Relaxed structures: R-3m CuAlO2(01-12) on Fd-3m Ge(100)

2 cells of CuAlO2(01-12) on 2 of Ge(100), with [01-1-1] along [001]; the film is strained by −0.2% and −3.8% in the plane and +2.0% along its normal. The learned potential PET-MAD placed the film on the substrate, for up to three pairs of terminations. DFT then relaxed up to 6 Å on each side of the interface, with the rest of the substrate held and the rest of the film rigid, and the same atoms of each slab alone.

The interface (16 Al, 16 Cu, 32 Ge, 4 H and 32 O atoms), relaxed in r2SCAN+rVV10:
100
Lattice="4.0008 4.0008 0 -4.0008 4.0008 0 0 0 56" pbc="T T F"
H 1.194 2.016 7.046
H 1.194 6.016 7.046
H -1.188 2.007 7.051
H -1.188 6.008 7.051
Ge 0.005 2.009 7.991
Ge 0.005 6.01 7.991
Ge 0.003 0.008 9.368
Ge 0.003 4.009 9.368
Ge -1.997 4.005 10.777
Ge 2.004 4.005 10.777
Ge -2 2.005 12.198
Ge 2.001 2.005 12.198
Ge 0 2 13.615
Ge 0 6.001 13.615
Ge 0 0 15.029
Ge 0 4.001 15.029
Ge -2 4.001 16.444
Ge 2 4.001 16.444
Ge -2 2 17.858
Ge 2 2 17.858
Ge 0 2 19.273
Ge 0 6.001 19.273
Ge 0 0 20.687
Ge 0 4.001 20.687
Ge -2 4.001 22.102
Ge 2 4.001 22.102
Ge -2 2 23.516
Ge 2 2 23.516
Ge 0 1.996 24.877
Ge -0.001 6 24.988
Ge 0.04 3.917 26.349
Ge -0.046 0.08 26.356
Ge -2.01 3.92 27.687
Ge 1.983 4.076 27.897
Ge -1.194 5.918 28.911
Ge 1.365 6.095 29.264
O -1.773 5.327 30.8
O 0.219 3.269 30.88
Al -1.49 3.509 31.438
Cu 1.477 4.523 31.447
Al 0.571 1.666 31.596
Cu -0.522 6.56 31.553
O -1.249 1.729 32.128
O -3.266 3.835 32.06
O -1.101 3.954 33.296
O 0.932 1.97 33.374
Al -0.876 2.179 33.917
Cu 2.156 3.2 33.921
Al -2.858 4.179 33.914
Cu 0.133 5.18 33.877
O 3.376 4.413 34.513
O 1.352 6.406 34.499
O -0.476 2.577 35.746
O -2.467 4.57 35.749
Al -0.249 0.796 36.327
Al -2.249 2.797 36.327
Cu 0.753 3.796 36.326
Cu -1.248 5.796 36.326
O 1.965 5.018 36.884
O -0.036 7.018 36.884
O 0.073 1.112 38.174
O -1.928 3.113 38.174
Cu 1.288 2.331 38.73
Cu -0.712 4.331 38.73
Al 2.287 5.333 38.731
Al 0.287 7.333 38.731
O 2.5 3.553 39.288
O 0.5 5.553 39.288
O -1.392 1.648 40.578
O -3.393 3.648 40.578
Cu -0.177 2.866 41.134
Al 2.822 3.868 41.135
Cu -2.177 4.867 41.134
Al 0.822 5.868 41.135
O 1.036 4.088 41.691
O -0.965 6.089 41.691
O 3.144 4.184 42.982
O 1.144 6.184 42.982
Cu 0.359 1.401 43.538
Cu -1.641 3.402 43.538
Al 1.357 4.403 43.539
Al -0.643 6.404 43.539
O 1.583 2.629 44.108
O -0.418 4.629 44.108
O 1.732 4.777 45.369
O -0.268 6.778 45.369
Cu -1.047 1.994 45.927
Cu -3.047 3.994 45.927
Al 1.966 3.012 45.954
Al -0.034 5.012 45.954
O 0.176 3.221 46.476
O -1.825 5.222 46.476
O 2.303 3.349 47.849
O 0.303 5.349 47.849
Al 0.422 3.468 48.297
Al -1.578 5.468 48.297
Cu -0.449 0.593 48.374
Cu -2.45 2.594 48.374
O 0.78 1.825 48.949
O -1.22 3.825 48.949

The strained slab of R-3m CuAlO2(01-12) alone (16 Al, 16 Cu and 32 O atoms), relaxed in r2SCAN+rVV10:
64
Lattice="4.0008 4.0008 0 -4.0008 4.0008 0 0 0 32" pbc="T T F"
O 0.301 3.351 6.983
O -1.7 5.351 6.983
Al 0.66 1.71 7.636
Al -1.341 3.71 7.636
Cu 1.528 4.578 7.57
Cu -0.472 6.578 7.57
O -1.224 1.826 8.081
O -3.225 3.826 8.081
O 0.908 1.957 9.447
O -1.093 3.958 9.447
Al -0.883 2.167 9.974
Cu 2.132 3.182 10.007
Al -2.884 4.167 9.975
Cu 0.133 5.181 10.007
O 3.355 4.405 10.558
O 1.354 6.405 10.559
O -0.492 2.559 11.816
O -2.492 4.559 11.816
Al -0.267 0.784 12.393
Al -2.268 2.784 12.393
Cu 0.735 3.783 12.393
Cu -1.266 5.784 12.393
O 1.947 5.005 12.95
O -0.054 7.006 12.95
O 0.054 1.1 14.24
O -1.946 3.1 14.24
Cu 1.27 2.318 14.797
Cu -0.73 4.319 14.797
Al 2.269 5.32 14.797
Al 0.268 7.321 14.797
O 2.482 3.541 15.354
O 0.482 5.541 15.354
O -1.411 1.635 16.644
O -3.411 3.636 16.644
Cu -0.195 2.854 17.201
Al 2.804 3.855 17.201
Cu -2.195 4.854 17.201
Al 0.804 5.856 17.201
O 1.017 4.076 17.758
O -0.983 6.076 17.758
O 3.126 4.171 19.048
O 1.125 6.171 19.048
Cu 0.341 1.389 19.605
Cu -1.66 3.389 19.605
Al 1.339 4.391 19.605
Al -0.661 6.391 19.605
O 1.564 2.616 20.174
O -0.436 4.617 20.174
O 1.714 4.765 21.435
O -0.286 6.765 21.435
Cu -1.065 1.982 21.993
Al 1.948 2.999 22.021
Cu -3.066 3.982 21.993
Al -0.052 5 22.021
O 0.157 3.209 22.543
O -1.843 5.209 22.543
O 2.285 3.336 23.916
O 0.284 5.337 23.916
Cu -0.468 0.581 24.44
Cu -2.468 2.581 24.44
Al 0.404 3.455 24.363
Al -1.597 5.455 24.363
O 0.762 1.812 25.015
O -1.238 3.813 25.015
